Relaxed surfaces of LaMoSbO6 (P21/m)

Miller indices refer to the conventional cell with roughly a = 7.1 Å, b = 6.4 Å, c = 7.2 Å, beta = 107.8°. A slab's termination, or an adsorbate's site, needn't be the most stable one. Unless it was free, the lattice is the bulk crystal's, which may come from another functional.

A (100) slab (4 La, 4 Mo, 24 O and 4 Sb atoms), relaxed in r2SCAN:
36
Lattice="6.361 0 0 0 7.2392 0 0 0 28.562" pbc="T T F"
O 1.59 4.707 7.899
Sb 1.59 6.727 8.245
O 0.177 2.281 8.847
O 3.003 2.281 8.847
Mo 1.59 3.305 9.072
O 0.218 6.658 9.613
O 2.962 6.658 9.613
La 4.771 0.928 10.085
O 1.59 3.978 10.672
O 4.771 3.19 11.134
La 1.59 6.316 11.713
O 3.406 0.606 12.176
O 6.136 0.606 12.176
Mo 4.771 3.899 12.71
O 3.367 4.933 12.863
O 6.175 4.933 12.863
Sb 4.771 0.45 13.54
O 4.771 2.529 13.966
O 1.59 6.882 14.596
Sb 1.59 1.721 15.022
O 0.186 4.478 15.699
O 2.994 4.478 15.699
Mo 1.59 5.512 15.852
O 0.225 1.566 16.386
O 2.955 1.566 16.386
La 4.771 3.094 16.849
O 1.59 6.221 17.428
O 4.771 5.432 17.89
La 1.59 1.243 18.477
O 3.399 2.752 18.949
O 6.143 2.752 18.949
Mo 4.771 6.105 19.489
O 3.358 7.13 19.715
O 6.184 7.13 19.715
Sb 4.771 2.683 20.317
O 4.771 4.704 20.663

A (011) slab (6 La, 6 Mo, 36 O and 6 Sb atoms), relaxed in r2SCAN:
54
Lattice="7.1135 0 0 -2.2096 9.3801 0 0 0 30.2713" pbc="T T F"
O 1.441 8.515 8.001
O 6.063 4.369 8.566
Sb 4.667 3.13 8.88
Mo 0.786 8.132 9.52
O -0.949 8.416 9.52
O 1.181 6.445 9.909
La 0.603 4.109 10.144
O 3.512 4.327 10.234
O 5.746 2.291 10.265
O 1.507 1.898 10.448
O 1.552 9.326 10.754
La 6.705 0.242 10.903
O 3.885 7.203 10.986
O -1.149 5.306 11.431
Mo 4.251 5.549 11.422
Sb 2.748 1.393 11.848
O 1.425 0.122 12.519
O 1.189 3.94 12.559
O 3.672 5.33 13.061
O 3.573 9.34 13.093
Sb 2.286 8.02 13.693
Mo 0.703 3.789 14.239
O 6.102 3.973 14.321
O 1.138 2.177 14.747
La -1.649 9.123 14.738
O 1.219 9.374 14.932
O 3.502 7.519 15.112
O -0.808 6.928 15.16
O 1.475 5.073 15.339
O 3.766 2.89 15.524
La 4.343 5.323 15.533
O 5.915 1.094 15.95
Mo 4.201 1.277 16.032
Sb 0.408 6.427 16.578
O -0.879 5.106 17.178
O -0.978 9.116 17.21
O 3.715 1.126 17.712
O 3.479 4.944 17.752
Sb 2.155 3.674 18.423
Mo -1.557 8.898 18.849
O 3.843 9.14 18.84
O -1.191 7.243 19.286
La 5.312 4.824 19.368
O 1.142 5.121 19.517
O 3.397 3.168 19.823
O 1.391 0.739 20.037
O 6.272 2.776 20.006
La 4.301 0.958 20.128
O 1.513 8.001 20.362
O 3.644 6.031 20.751
Mo 1.909 6.314 20.751
Sb 0.237 1.936 21.391
O 5.955 0.698 21.705
O 1.253 5.932 22.27

A (111) slab (6 La, 6 Mo, 36 O and 6 Sb atoms), relaxed in r2SCAN:
54
Lattice="9.6369 0 0 -2.5677 9.1908 0 0 0 27.565" pbc="T T F"
Sb 0.87 8.826 7.746
O 1.378 7.196 8.62
O 4.836 0.778 8.768
O -0.622 9.175 8.883
O 5.803 3.839 9.208
O 7.735 0.484 9.429
O 5.928 6.613 9.518
Mo 6.093 0.57 10.056
La -2.33 8.515 10.153
Mo 5.401 5.112 10.258
O 3.646 5.136 10.518
La 1.548 6.365 10.632
O 3.158 8.238 10.816
O -0.878 6.612 11.049
O 6.087 1.83 11.292
Sb -0.748 2.884 11.348
O 0.153 1.201 11.602
O 6.364 4.91 11.868
O 0.933 4.064 11.968
O 6.683 7.754 12.497
Sb 7.815 6.198 12.705
O 1.42 7.349 12.878
O 8.208 2.753 13.149
O 4.033 0.968 13.313
O 3.575 3.863 13.324
La 5.859 2.724 13.628
Mo 1.844 3.786 13.567
La 9.216 0.506 13.937
Mo 1.027 8.634 13.998
O -0.704 8.557 14.241
O 1.406 2.261 14.252
O 6.867 0.477 14.416
O 1.451 5.071 14.687
Sb 4.693 6.222 14.86
O 5.824 4.666 15.068
O 1.938 8.356 15.597
O 6.143 7.51 15.697
O 5.285 2.028 15.963
Sb 6.186 0.346 16.217
O 8.988 1.399 16.273
O 3.748 5.808 16.516
O -0.287 4.183 16.749
La 1.323 6.055 16.933
O -0.775 7.285 17.047
Mo 7.106 7.309 17.307
La 5.201 3.905 17.412
Mo -0.655 2.659 17.509
O 6.579 5.807 18.047
O 7.34 2.746 18.136
O 6.704 8.581 18.357
O 3.493 3.246 18.682
O 0.602 2.451 18.797
O 1.492 5.224 18.945
Sb 2 3.594 19.819

A (21-1) slab (8 La, 8 Mo, 48 O and 8 Sb atoms), relaxed in r2SCAN:
72
Lattice="9.6369 0 0 0.3917 10.5774 0 0 0 31.8292" pbc="T T F"
O 4.163 9.131 8.245
O 3.131 1.274 8.991
O 5.855 0.12 9.332
Mo 4.504 10.334 9.385
Sb 1.552 2.169 9.842
O 0.641 0.51 10.289
La 7.918 0.089 10.552
O 8.185 2.537 10.946
O 3.947 9.788 10.982
O 7.694 8.525 11.177
O 2.332 2.204 11.634
O 7.122 5.184 11.781
Mo 8.268 3.814 12.16
O 0.296 4.37 12.236
O 6.268 0.623 12.31
La 2.197 10.555 12.495
O 9.564 9.846 12.613
Sb 8.605 8.149 12.791
Sb 5.586 5.997 12.878
O 4.738 4.309 13.314
La 2.424 3.733 13.458
O 7.803 3.181 13.702
O 2.49 6.268 13.733
Mo 5.81 0.01 13.859
O 4.439 10.495 13.919
O 7.081 8.972 14.055
O 1.68 1.479 14.318
O 6.603 5.885 14.539
O 1.767 8.945 14.699
O 6.313 1.199 15.037
Mo 2.706 7.4 15.058
O 4.422 7.716 15.153
O 0.815 4.303 15.285
La 5.971 3.627 15.442
O 3.643 2.929 15.523
Sb 2.797 1.229 15.891
Sb 9.799 9.78 15.938
O 8.954 8.081 16.307
La 6.625 7.382 16.387
O 2.144 6.707 16.545
O 8.174 3.294 16.676
Mo 0.253 3.61 16.772
O 6.283 9.811 16.792
O 1.192 2.065 17.13
O 5.994 5.125 17.291
O 1.279 9.53 17.511
O 5.516 2.038 17.774
O 8.157 0.514 17.91
Mo 6.395 0.423 17.97
O 0.469 4.742 18.096
O 4.793 7.829 18.127
La 0.535 7.276 18.371
O 7.858 6.701 18.515
Sb 3.992 2.861 19.038
Sb 7.01 5.013 18.951
O 3.032 1.163 19.217
La 0.762 0.455 19.334
O 6.328 10.386 19.52
O 2.664 6.639 19.594
Mo 4.329 7.195 19.669
O 5.475 5.826 20.048
O 0.628 8.806 20.195
O 4.902 2.484 20.652
O 8.649 1.221 20.847
O 4.411 8.473 20.883
La 4.287 0.344 21.277
O 2.319 10.5 21.541
Sb 1.407 8.841 21.987
Mo 8.092 0.676 22.444
O 6.35 0.313 22.497
O 9.465 9.736 22.838
O 8.433 1.879 23.584

A (21-1) slab (12 La, 12 Mo, 72 O and 12 Sb atoms), relaxed in r2SCAN:
108
Lattice="9.6369 0 0 0.3917 10.5774 0 0 0 37.9497" pbc="T T F"
O 4.181 9.188 8.141
O 3.126 1.314 8.935
O 5.857 0.152 9.295
Mo 4.502 10.37 9.309
Sb 1.542 2.19 9.8
O 0.635 0.528 10.245
La 7.917 0.096 10.516
O 8.194 2.556 10.9
O 3.919 9.795 10.883
O 7.685 8.546 11.182
O 2.329 2.22 11.591
O 7.132 5.196 11.757
Mo 8.267 3.817 12.13
O 0.293 4.377 12.219
O 6.297 0.659 12.271
La 2.206 10.57 12.448
O 9.588 9.849 12.59
Sb 5.593 6.01 12.845
Sb 8.617 8.163 12.783
O 4.754 4.312 13.259
La 2.439 3.757 13.417
O 7.786 3.157 13.659
O 2.558 6.296 13.827
O 4.421 10.365 13.753
Mo 6.166 10.568 13.78
O 7.104 8.996 14.063
O 1.736 1.497 14.275
O 6.593 5.905 14.511
O 1.769 8.981 14.783
O 6.112 1.168 15.021
Mo 2.746 7.447 15.142
O 0.799 4.263 15.209
O 4.451 7.816 15.245
La 5.971 3.63 15.394
O 3.644 2.993 15.504
Sb 2.815 1.286 15.876
Sb 9.813 9.739 15.99
O 9.029 7.997 16.294
La 6.679 7.421 16.375
O 8.184 3.283 16.622
O 2.206 6.764 16.635
Mo 0.265 3.605 16.719
O 1.27 2.088 17.089
O 6.73 9.836 17.056
O 5.977 5.144 17.228
O 1.202 9.554 17.623
O 5.52 2.032 17.881
O 0.47 4.829 17.949
O 4.929 7.855 18.162
Mo 6.539 0.523 18.251
O 8.254 0.882 18.324
O 7.803 6.692 18.532
La 0.498 7.273 18.464
Sb 6.996 4.965 18.865
Sb 3.969 2.808 19.085
O 3.163 1.08 19.418
La 0.831 0.5 19.486
O 2.711 6.89 19.626
Mo 4.426 7.25 19.698
O 6.428 10.495 19.788
O 0.858 2.944 20.001
O 5.445 5.741 20.069
O 0.518 8.795 20.326
O 4.989 2.629 20.722
O 9.696 5.684 20.861
O 4.626 8.514 20.894
Mo 1.063 4.167 21.231
O 8.759 1.008 21.314
O 2.782 4.489 21.328
La 4.287 0.351 21.574
O 2.327 10.352 21.655
Sb 1.544 8.611 21.96
Sb 8.15 6.486 22.074
O 7.321 4.779 22.446
La 4.994 4.142 22.555
O 0.53 3.51 22.741
O 6.906 10.534 22.704
Mo 8.219 0.325 22.808
O 4.853 6.605 22.928
O 9.588 9.368 23.167
O 4.373 1.867 23.439
O 9.229 6.275 23.675
O 4.252 9.354 23.887
O 8.407 1.476 24.123
Mo 5.191 7.782 24.17
O 6.936 7.984 24.196
O 3.179 4.616 24.291
La 8.526 4.015 24.533
O 6.211 3.461 24.691
Sb 5.373 1.762 25.105
Sb 2.739 10.186 25.166
O 1.769 8.501 25.36
La 9.151 7.779 25.502
O 1.035 3.395 25.73
O 4.668 7.113 25.679
Mo 2.698 3.956 25.82
O 3.833 2.576 26.193
O 8.636 5.553 26.358
O 3.672 9.804 26.767
O 2.771 5.216 27.05
O 7.438 8.555 27.066
La 3.048 7.676 27.433
O 0.694 7.244 27.705
Sb 9.423 5.582 28.149
Mo 6.855 7.98 28.64
O 5.109 7.62 28.654
O 7.84 6.459 29.015
O 7.176 9.161 29.809

A (010) slab (4 La, 4 Mo, 24 O and 4 Sb atoms), relaxed in r2SCAN with the first 14 atoms held:
36
Lattice="7.2392 0 0 2.1712 6.774 0 0 0 27.9881" pbc="T T F"
La 6.339 0.848 12.404
O 6.881 3.7 12.404
Sb 1.716 4.138 12.404
Mo 5.514 4.963 12.404
O 6.228 6.536 12.404
O 4.479 4.809 13.807
O 8.796 5.499 13.769
O 0.615 1.275 14.219
O 4.932 1.965 14.181
O 3.182 0.238 15.584
Mo 3.896 1.811 15.584
Sb 7.695 2.636 15.584
O 2.53 3.074 15.584
La 3.071 5.926 15.584
O 0.449 0.627 7.647
O 5.271 1.994 8.318
Sb 7.313 2.253 8.564
O 2.827 3.35 9.114
O 2.998 0.459 9.295
La 3.066 5.91 9.289
Mo 3.881 1.964 9.463
O 7.426 1.316 10.291
O 4.507 4.876 10.975
O 4.57 2.082 11.057
O 8.797 5.522 11.064
O 0.614 1.252 16.925
O 4.841 4.692 16.931
O 4.903 1.898 17.013
O 1.984 5.458 17.697
Mo 5.53 4.81 18.525
La 6.345 0.864 18.699
O 6.412 6.315 18.693
O 6.583 3.424 18.874
Sb 2.097 4.521 19.424
O 4.139 4.78 19.67
O 8.962 6.147 20.342

A (11-1) slab (6 La, 6 Mo, 36 O and 6 Sb atoms), relaxed in r2SCAN:
54
Lattice="8.46 0 0 4.3367 8.606 0 0 0 31.5353" pbc="T T F"
O 1.831 3.266 8.011
Mo 9.832 3.823 9.54
O 8.004 3.616 9.749
O 10.276 5.545 9.684
O 4.959 5.611 10.506
O 7.966 0.857 10.732
O 2.135 2.801 10.776
La 11.713 7.138 10.752
Sb 6.872 2.451 10.93
Sb 6.245 5.995 11.841
O 9.834 8.243 12.047
O 5.229 7.588 12.337
La 1.279 1.327 12.513
O 7.887 2.921 12.543
O 11.163 5.624 12.598
O 5.341 4.778 13.343
Mo 5.038 0.089 13.686
O 2.859 3.05 13.747
Mo 3.538 4.674 13.777
O 5.536 1.744 13.923
O 7.549 8.511 13.908
O 9.098 1.561 14.774
La 7.27 3.336 14.816
O 10.174 7.681 14.833
O 7.74 5.701 15.072
O 3.154 5.361 15.337
Sb 6.594 7.226 15.387
Sb 1.866 2.178 16.148
O 5.306 4.043 16.199
O 9.18 3.702 16.463
O 6.746 1.722 16.702
La 9.65 6.067 16.719
O 7.822 7.842 16.761
O 0.911 0.892 17.627
O 11.384 7.659 17.613
Mo 7.545 0.709 17.849
Mo 4.922 4.73 17.758
O 5.601 6.353 17.788
O 3.119 4.626 18.192
O 5.757 3.78 18.938
O 9.033 6.483 18.992
La 7.181 8.076 19.023
O 3.231 1.816 19.198
O 7.086 1.16 19.489
Sb 2.215 3.408 19.694
Sb 10.048 6.952 20.605
La 5.207 2.265 20.783
O 6.325 6.602 20.759
O 8.954 8.546 20.803
O 3.501 3.792 21.029
O 8.916 5.788 21.786
O 6.644 3.859 21.851
Mo 7.088 5.58 21.996
O 6.629 6.138 23.524

A (10-1) slab (4 La, 4 Mo, 24 O and 4 Sb atoms), relaxed in r2SCAN:
36
Lattice="6.361 0 0 0 8.46 0 0 0 27.6483" pbc="T T F"
O 4.771 5.302 7.634
Sb 1.59 1.945 9.295
Mo 4.771 4.888 9.282
O 4.771 3.111 9.422
O 0.268 0.642 9.689
O 2.912 0.642 9.689
O 3.302 5.587 10.069
O 6.239 5.587 10.069
La 1.59 7.146 10.722
La 4.771 1.233 11.095
O 0.229 2.925 11.59
O 2.951 2.925 11.59
O 3.391 7.795 12.189
O 6.151 7.795 12.189
Mo 1.59 3.454 12.558
Sb 4.771 6.61 12.833
O 1.59 5.281 12.867
O 4.771 1.722 13.582
O 1.59 2.614 14.066
Sb 1.59 6.186 14.816
O 4.771 7.515 14.781
Mo 4.771 0.883 15.09
O 0.21 5.002 15.459
O 2.97 5.002 15.459
O 3.41 1.412 16.058
O 6.132 1.412 16.058
La 1.59 3.104 16.554
La 4.771 5.651 16.926
O 0.122 7.21 17.579
O 3.059 7.21 17.579
O 3.449 3.695 17.96
O 6.093 3.695 17.96
O 1.59 1.226 18.226
Sb 4.771 2.391 18.354
Mo 1.59 7.908 18.366
O 1.59 7.495 20.014

A (20-1) slab (6 La, 6 Mo, 36 O and 6 Sb atoms), relaxed in r2SCAN:
54
Lattice="6.361 0 0 0 14.0483 0 0 0 27.6795" pbc="T T F"
Sb 1.59 1.136 8.215
O 4.771 9.775 8.585
O 0.245 0.053 9.035
O 2.935 0.053 9.035
O 0.236 2.786 9.545
O 2.944 2.786 9.545
O 1.59 5.426 9.977
La 4.771 1.043 10.216
Mo 1.59 3.671 10.327
Mo 4.771 10.083 10.258
O 3.307 11.057 10.687
O 6.234 11.057 10.687
La 1.59 12.673 10.734
O 4.771 8.54 11.126
Sb 1.59 7.096 11.285
O 3.399 13.883 11.872
O 6.142 13.883 11.872
O 4.771 2.637 12.029
O 1.59 3.463 12.026
O 0.241 6.349 12.442
O 2.939 6.349 12.442
Sb 4.771 13.077 12.986
O 0.197 9.354 13.291
O 2.984 9.354 13.291
La 4.771 7.528 13.426
O 1.59 11.982 13.398
Mo 4.771 2.506 13.771
Mo 1.59 10.178 13.909
O 4.771 0.702 14.282
La 1.59 5.156 14.254
O 3.377 3.33 14.388
O 6.164 3.33 14.388
Sb 1.59 13.655 14.694
O 3.422 6.335 15.237
O 6.12 6.335 15.237
O 4.771 9.221 15.653
O 1.59 10.047 15.651
O 0.219 12.849 15.807
O 2.962 12.849 15.807
Sb 4.771 5.588 16.394
O 1.59 4.144 16.554
La 4.771 0.011 16.946
O 0.127 1.627 16.993
O 3.054 1.627 16.993
Mo 1.59 2.601 17.421
Mo 4.771 9.013 17.352
La 1.59 11.641 17.464
O 4.771 7.258 17.703
O 3.417 9.898 18.134
O 6.125 9.898 18.134
O 3.426 12.631 18.644
O 6.116 12.631 18.644
O 1.59 2.909 19.095
Sb 4.771 11.548 19.465

A (12-3) slab (12 La, 12 Mo, 72 O and 12 Sb atoms), relaxed in r2SCAN with the first 44 atoms held:
108
Lattice="10.5846 0 0 -2.7685 15.3364 0 0 0 29.1456" pbc="T T F"
O 0.914 8.008 12.08
Sb 0.014 12.357 12.214
O 2.568 0.576 12.352
O 4.023 7.456 12.471
O 0.327 5.205 12.832
O 1.782 12.085 12.95
Sb 4.336 0.304 13.089
O 3.436 4.652 13.222
Mo 8.78 0.987 13.34
La 1.893 2.815 13.344
O 8.785 7.142 13.271
O 10.021 2.223 13.359
O -1.723 10.087 13.585
O 6.6 11.907 13.639
La 5.752 3.842 13.88
O 8.209 4.434 13.865
Mo 9.45 5.67 13.884
O 4.209 2.004 14.002
O 6.677 14.852 13.953
Sb 3.309 6.353 14.135
O 3.095 9.908 14.274
O 7.318 1.452 14.392
O 0.855 14.537 14.753
O 5.077 6.081 14.872
Sb 4.863 9.636 15.01
O 3.963 13.985 15.144
O 1.496 1.138 15.192
Mo -1.277 10.32 15.262
O -0.036 11.555 15.281
La 2.42 12.148 15.265
O 1.573 4.083 15.506
O -0.689 5.903 15.561
La 6.28 13.174 15.802
O -1.848 13.767 15.787
Mo -0.608 15.002 15.805
O -0.612 8.848 15.875
O 4.737 11.337 15.923
Sb 6.605 0.349 16.057
O 6.391 3.904 16.195
O 7.845 10.784 16.314
O 4.15 8.533 16.675
O 8.373 0.077 16.794
Sb 8.159 3.632 16.932
O 7.259 7.981 17.065
O 1.21 12.571 7.906
O 6.438 12.664 8.475
Sb 8.143 12.098 9.072
O 10.171 1.011 9.178
O 5.396 3.602 9.235
O 3.396 13.834 9.175
O 7.065 1.31 9.273
Mo 2.029 12.74 9.386
La 5.669 14.617 9.384
O 4.085 1.089 9.625
O 4.888 6.793 9.82
Mo 5.58 2.073 9.939
O 2.595 11.175 9.958
O -2.137 13.773 9.986
La 1.905 0.344 10.123
Sb 9.703 2.472 10.32
O -0.86 6.777 10.467
O 0.781 13.437 10.616
O 7.524 11.149 10.885
O 0.896 2.41 11.09
Sb 0.872 6.33 11.09
O 0.074 10.633 11.34
Mo 5.488 6.959 11.396
O 6.758 8.207 11.385
O 5.539 13.236 11.393
O 8.62 0.897 11.543
La -1.497 8.786 11.472
O 5.764 2.263 11.718
O 4.83 10.537 11.944
O 6.103 5.431 11.999
La 2.405 9.846 12.023
Mo 6.129 11.699 11.964
La 5.767 6.143 17.122
O 2.07 10.558 17.147
Mo 2.044 4.291 17.182
O 3.343 5.452 17.202
O 2.409 13.726 17.427
O -0.448 15.092 17.602
La -0.915 7.203 17.674
Mo 2.685 9.031 17.75
O 2.633 2.754 17.753
O 8.099 5.357 17.805
O 1.415 7.782 17.761
Sb 7.301 9.659 18.055
O 7.276 13.579 18.056
O 0.648 4.84 18.261
O 7.392 2.552 18.53
O -1.552 9.212 18.678
Sb -1.53 13.518 18.826
La 9.036 0.309 19.022
O -0.275 2.216 19.159
O 5.578 4.814 19.187
Mo 2.593 13.916 19.207
O 3.284 9.196 19.326
O 4.088 14.9 19.52
La 2.504 1.372 19.762
Mo 6.143 3.249 19.759
O 2.776 12.387 19.911
O 1.108 14.68 19.873
O 4.776 2.156 19.97
O -1.998 14.979 19.968
Sb 0.03 3.891 20.074
O 1.735 3.325 20.671
O 6.963 3.418 21.24

A (11-2) slab (8 La, 8 Mo, 48 O and 8 Sb atoms), relaxed in r2SCAN with the first 30 atoms held:
72
Lattice="9.5428 0 0 -0.5847 10.5685 0 0 0 27.698" pbc="T T F"
O 8.318 2.505 11.624
O 4.108 3.141 11.654
La 5.965 1.698 12.143
Mo 2.648 9.083 12.096
Sb 2.268 2.912 12.205
O 3.928 7.911 12.327
O 6.093 9.846 12.278
Sb 8.338 4.276 12.4
La 4.64 5.49 12.462
Mo 7.373 8.674 12.509
O 6.498 4.047 12.951
O 2.287 4.684 12.981
O 6.787 7.177 13.445
O 8.652 9.411 13.406
O 2.057 9.497 13.692
O 4.308 1.285 14.006
O 7.256 1.371 14.292
O 9.12 3.605 14.253
O 4.078 6.099 14.717
O -0.133 6.735 14.747
Mo 8.535 2.108 15.189
La 1.725 5.292 15.236
Sb 7.57 6.506 15.298
O 0.273 0.937 15.42
O 2.437 2.871 15.371
Sb 4.097 7.87 15.493
Mo 3.718 1.699 15.602
La 0.4 9.084 15.555
O 2.257 7.641 16.044
O 7.59 8.278 16.074
O 2.724 4.129 7.966
O 5.802 5.244 7.984
O 8.105 10.122 8.41
O 7.924 7.054 8.466
O 2.393 9.408 8.502
O 8.254 4.068 8.873
O 1.099 6.246 8.91
Mo 7.152 5.512 8.973
La 0.32 8.508 8.979
Sb 3.244 0.582 9.205
Sb 6.486 9.544 9.247
Mo 2.213 4.95 9.365
La 9.001 1.903 9.48
O 1.402 0.692 9.778
O 6.867 0.751 10.013
O 3.554 5.647 10.244
O 1.408 3.627 10.456
O 6.606 5.675 10.678
O 7.85 8.558 10.77
O 1.33 8.368 11.212
O 3.297 10.542 11.17
O 3.068 0.24 16.528
O 5.035 2.414 16.487
O 8.058 2.224 16.929
O -0.241 5.107 17.02
O 4.957 7.155 17.242
O 2.811 5.135 17.454
O -0.502 10.031 17.685
O 4.963 10.091 17.92
La 6.907 8.879 18.218
Mo 4.152 5.833 18.333
Sb 9.422 1.238 18.451
Sb 3.121 10.201 18.493
La 6.045 2.275 18.719
Mo 8.756 5.27 18.725
O 5.266 4.536 18.788
O 7.654 6.714 18.825
O 3.972 1.374 19.196
O 7.984 3.728 19.232
O 7.803 0.66 19.288
O 0.563 5.538 19.714
O 3.641 6.653 19.732
